Relaxed structures: P63mc InN(10-10) on Pbca PdS2(001)

3 cells of InN(10-10) on 2 of PdS2(001), with [0001] along [010]; the film is strained by +3.2% and −2.9% in the plane and −0.4% along its normal. The learned potential PET-MAD placed the film on the substrate, for up to three pairs of terminations. DFT then relaxed up to 6 Å on each side of the interface, with the rest of the substrate held and the rest of the film rigid, and the same atoms of each slab alone.

The interface (48 In, 48 N, 24 Pd and 48 S atoms), relaxed in r2SCAN+rVV10:
168
Lattice="0 5.5589 0 -10.9599 0 0 0 0 60.48" pbc="T T F"
S -7.647 2.149 7.936
S -2.167 2.149 7.936
S -6.05 4.926 7.936
S -0.57 4.926 7.936
Pd -5.487 2.764 8.585
Pd -0.007 2.764 8.585
Pd -8.211 5.544 8.581
Pd -2.731 5.544 8.581
S -10.381 0.596 9.168
S -4.901 0.596 9.168
S -8.796 3.379 9.167
S -3.316 3.379 9.167
S -7.643 0.614 11.678
S -2.163 0.614 11.678
S -6.056 3.392 11.678
S -0.577 3.392 11.678
Pd -5.48 0 12.285
Pd 0 0 12.285
Pd -8.22 2.779 12.285
Pd -2.74 2.779 12.285
S -10.386 2.168 12.902
S -4.906 2.168 12.902
S -8.794 4.947 12.902
S -3.314 4.947 12.902
S -7.646 2.168 15.439
S -2.166 2.168 15.439
S -6.054 4.947 15.439
S -0.574 4.947 15.439
Pd -8.22 0 16.056
Pd -2.74 0 16.056
Pd -5.48 2.779 16.056
Pd 0 2.779 16.056
S -10.386 0.612 16.673
S -4.906 0.612 16.673
S -8.794 3.391 16.673
S -3.314 3.391 16.673
S -7.646 0.612 19.211
S -2.166 0.612 19.211
S -6.054 3.391 19.211
S -0.574 3.391 19.211
Pd -5.48 0 19.828
Pd 0 0 19.828
Pd -8.22 2.779 19.828
Pd -2.74 2.779 19.828
S -10.386 2.168 20.444
S -4.906 2.168 20.444
S -8.794 4.947 20.444
S -3.314 4.947 20.444
S -7.646 2.168 22.982
S -2.166 2.168 22.982
S -6.054 4.947 22.982
S -0.574 4.947 22.982
Pd -8.223 0.004 23.61
Pd -5.478 2.781 23.593
Pd -0.004 2.778 23.599
Pd -2.742 5.558 23.585
S -10.393 0.616 24.219
S -4.897 0.614 24.219
S -8.801 3.39 24.211
S -3.312 3.394 24.231
S -7.538 0.521 26.512
S -0.629 3.428 26.626
S -5.982 3.345 26.7
Pd -8.204 2.739 27.031
S -2.24 0.621 27.334
Pd -0.022 5.512 27.354
Pd -5.551 5.47 27.601
S -10.326 2.154 27.699
S -8.76 4.896 27.705
Pd -2.601 2.813 27.906
S -5.235 2.109 28.155
S -3.36 4.871 28.611
N -3.133 5.361 30.196
N -10.38 5.378 30.304
N -6.699 5.364 30.309
In -10.37 1.911 30.36
In -6.69 1.901 30.365
In -3.053 2.022 30.352
N -8.525 2.607 31.215
In -1.162 4.742 31.239
In -8.54 4.774 31.172
N -4.855 2.58 31.346
N -1.228 2.593 31.293
In -5.013 4.723 31.337
In -8.53 1.951 33.308
N -8.539 5.351 33.319
N -1.255 5.351 33.318
In -4.874 1.948 33.398
In -1.22 1.95 33.367
N -4.865 5.352 33.383
N -10.348 2.58 34.308
N -6.719 2.578 34.315
N -3.038 2.573 34.331
In -10.356 4.747 34.305
In -6.733 4.742 34.322
In -3.045 4.727 34.338
In -10.357 1.952 36.383
In -6.704 1.952 36.383
In -3.05 1.952 36.383
N -10.357 5.352 36.392
N -6.704 5.352 36.392
N -3.05 5.352 36.392
N -8.53 2.572 37.369
N -4.877 2.572 37.369
N -1.224 2.572 37.369
In -8.53 4.731 37.378
In -4.877 4.731 37.378
In -1.224 4.731 37.378
In -8.53 1.952 39.438
In -4.877 1.952 39.438
In -1.224 1.952 39.438
N -8.53 5.352 39.447
N -4.877 5.352 39.447
N -1.224 5.352 39.447
N -10.357 2.572 40.424
N -6.704 2.572 40.424
N -3.05 2.572 40.424
In -10.357 4.731 40.433
In -6.704 4.731 40.433
In -3.051 4.731 40.433
In -10.357 1.952 42.493
In -6.704 1.952 42.493
In -3.05 1.952 42.493
N -10.357 5.352 42.501
N -6.704 5.352 42.501
N -3.05 5.352 42.501
N -8.53 2.572 43.479
N -4.877 2.572 43.479
N -1.224 2.572 43.479
In -8.53 4.731 43.488
In -4.877 4.731 43.488
In -1.224 4.731 43.488
In -8.53 1.952 45.548
In -4.877 1.952 45.548
In -1.224 1.952 45.548
N -8.53 5.352 45.556
N -4.877 5.352 45.556
N -1.224 5.352 45.556
N -10.357 2.572 46.534
N -6.704 2.572 46.534
N -3.05 2.572 46.534
In -10.357 4.731 46.542
In -6.704 4.731 46.542
In -3.051 4.731 46.542
In -10.358 1.965 48.612
In -6.704 1.965 48.612
In -3.051 1.965 48.612
N -10.359 5.359 48.612
N -6.705 5.359 48.612
N -3.052 5.359 48.612
In -8.532 4.715 49.538
In -4.879 4.715 49.538
In -1.226 4.715 49.538
N -8.531 2.564 49.587
N -4.878 2.564 49.587
N -1.224 2.564 49.587
In -8.531 1.967 51.723
In -4.877 1.967 51.723
In -1.224 1.967 51.723
N -8.533 5.375 51.655
N -4.879 5.375 51.655
N -1.226 5.375 51.655
In -10.36 4.577 52.368
In -6.706 4.577 52.368
In -3.053 4.577 52.368
N -10.358 2.55 52.617
N -6.705 2.55 52.617
N -3.052 2.55 52.617

The strained slab of P63mc InN(10-10) alone (48 In and 48 N atoms), relaxed in r2SCAN+rVV10:
96
Lattice="0 5.5589 0 -10.9599 0 0 0 0 35.84" pbc="T T F"
N -10.331 5.299 6.771
N -6.678 5.299 6.771
N -3.024 5.299 6.771
In -10.331 1.775 6.996
In -6.678 1.775 6.996
In -3.025 1.775 6.996
N -8.505 2.569 7.732
N -4.851 2.569 7.732
N -1.198 2.569 7.732
In -8.504 4.719 7.66
In -4.851 4.719 7.66
In -1.198 4.719 7.66
In -8.505 1.909 9.836
In -4.851 1.909 9.836
In -1.198 1.909 9.836
N -8.504 5.316 9.799
N -4.851 5.316 9.799
N -1.198 5.316 9.8
N -10.331 2.552 10.773
N -6.678 2.552 10.773
N -3.025 2.552 10.773
In -10.331 4.718 10.768
In -6.678 4.718 10.768
In -3.024 4.718 10.768
In -10.33 1.924 12.841
In -6.677 1.924 12.841
In -3.024 1.924 12.841
N -10.33 5.324 12.849
N -6.677 5.324 12.849
N -3.024 5.324 12.849
N -8.504 2.543 13.827
N -4.85 2.543 13.827
N -1.197 2.543 13.827
In -8.504 4.703 13.835
In -4.85 4.703 13.835
In -1.197 4.703 13.835
In -8.504 1.924 15.895
In -4.85 1.924 15.895
In -1.197 1.924 15.895
N -8.504 5.324 15.904
N -4.85 5.324 15.904
N -1.197 5.324 15.904
N -10.33 2.543 16.881
N -6.677 2.543 16.881
N -3.024 2.543 16.881
In -10.331 4.703 16.89
In -6.677 4.703 16.89
In -3.024 4.703 16.89
In -10.33 1.924 18.95
In -6.677 1.924 18.95
In -3.024 1.924 18.95
N -10.33 5.324 18.959
N -6.677 5.324 18.959
N -3.024 5.324 18.959
N -8.504 2.543 19.936
N -4.85 2.543 19.936
N -1.197 2.543 19.936
In -8.504 4.703 19.945
In -4.85 4.703 19.945
In -1.197 4.703 19.945
In -8.504 1.924 22.005
In -4.85 1.924 22.005
In -1.197 1.924 22.005
N -8.504 5.324 22.013
N -4.85 5.324 22.013
N -1.197 5.324 22.013
N -10.33 2.543 22.991
N -6.677 2.543 22.991
N -3.024 2.543 22.991
In -10.331 4.703 23
In -6.677 4.703 23
In -3.024 4.703 23
In -10.331 1.937 25.069
In -6.678 1.937 25.069
In -3.025 1.937 25.069
N -10.332 5.331 25.07
N -6.679 5.331 25.07
N -3.026 5.331 25.07
N -8.504 2.536 26.044
N -4.851 2.536 26.044
N -1.198 2.536 26.044
In -8.505 4.687 25.995
In -4.852 4.687 25.995
In -1.199 4.687 25.995
N -8.506 5.347 28.112
N -4.853 5.347 28.112
N -1.199 5.347 28.112
In -8.504 1.939 28.18
In -4.851 1.939 28.18
In -1.197 1.939 28.18
In -10.333 4.548 28.826
In -6.68 4.548 28.826
In -3.026 4.548 28.826
N -10.331 2.522 29.074
N -6.678 2.522 29.074
N -3.025 2.522 29.074
